Relaxed crystal structures

VBr3 (Fddd), relaxed in r2SCAN+rVV10:
{"group": "Fddd", "origin": 2, "cell": {"a": 7.425, "b": 10.717, "c": 21.969}, "sites": [["V", "16g", 0.125, 0.125, 0.7109], ["Br", "16e", 0.8569, 0.125, 0.125], ["Br", "32h", 0.6268, 0.3654, 0.0361]]}

MnBr3 (Fddd), relaxed in r2SCAN+rVV10:
{"group": "Fddd", "origin": 2, "cell": {"a": 7.575, "b": 10.046, "c": 22.619}, "sites": [["Mn", "16g", 0.125, 0.125, 0.7064], ["Br", "16e", 0.8626, 0.125, 0.125], ["Br", "32h", 0.6262, 0.3656, 0.0381]]}

TaBr3 (Pm-3m), relaxed in r2SCAN+rVV10:
{"group": "Pm-3m", "cell": {"a": 9.662}, "sites": [["Ta", "6e", 0.2176, 0, 0], ["Ta", "1b", 0.5, 0.5, 0.5], ["Br", "12i", 0, 0.2624, 0.2624], ["Br", "3d", 0.5, 0, 0], ["Br", "6f", 0.2385, 0.5, 0.5]]}

TiBr3 (Fddd), relaxed in r2SCAN+rVV10:
{"group": "Fddd", "origin": 2, "cell": {"a": 7.578, "b": 10.484, "c": 22.589}, "sites": [["Ti", "16g", 0.125, 0.125, 0.7052], ["Br", "16e", 0.8649, 0.125, 0.125], ["Br", "32h", 0.6248, 0.3656, 0.0374]]}

TiBr3 (Fddd), relaxed in rev-vdW-DF2:
{"group": "Fddd", "origin": 2, "cell": {"a": 7.521, "b": 10.437, "c": 21.782}, "sites": [["Ti", "16g", 0.125, 0.125, 0.7051], ["Br", "16e", 0.872, 0.125, 0.125], ["Br", "32h", 0.6282, 0.3705, 0.0396]]}

ZrBr3 (Fddd), relaxed in r2SCAN+rVV10:
{"group": "Fddd", "origin": 2, "cell": {"a": 7.904, "b": 10.784, "c": 22.176}, "sites": [["Zr", "16g", 0.125, 0.125, 0.6954], ["Br", "16e", 0.8928, 0.125, 0.125], ["Br", "32h", 0.6282, 0.3683, 0.0387]]}

TcBr3 (Pmmn), no spin, relaxed in r2SCAN+rVV10:
{"group": "Pmmn", "origin": 2, "cell": {"a": 6.015, "b": 11.013, "c": 6.365}, "sites": [["Tc", "4f", 0.0223, 0.25, 0.2433], ["Br", "2a", 0.25, 0.25, 0.916], ["Br", "2b", 0.25, 0.75, 0.452], ["Br", "4e", 0.25, 0.0861, 0.4066], ["Br", "4e", 0.25, 0.5976, 0.9092]]}

NbBr3 (Pmmn), relaxed in r2SCAN+rVV10:
{"group": "Pmmn", "origin": 2, "cell": {"a": 5.969, "b": 11.571, "c": 6.686}, "sites": [["Nb", "4f", 0.0313, 0.25, 0.2419], ["Br", "2a", 0.25, 0.25, 0.9042], ["Br", "2b", 0.25, 0.75, 0.4466], ["Br", "4e", 0.25, 0.0811, 0.4112], ["Br", "4e", 0.25, 0.5943, 0.9135]]}
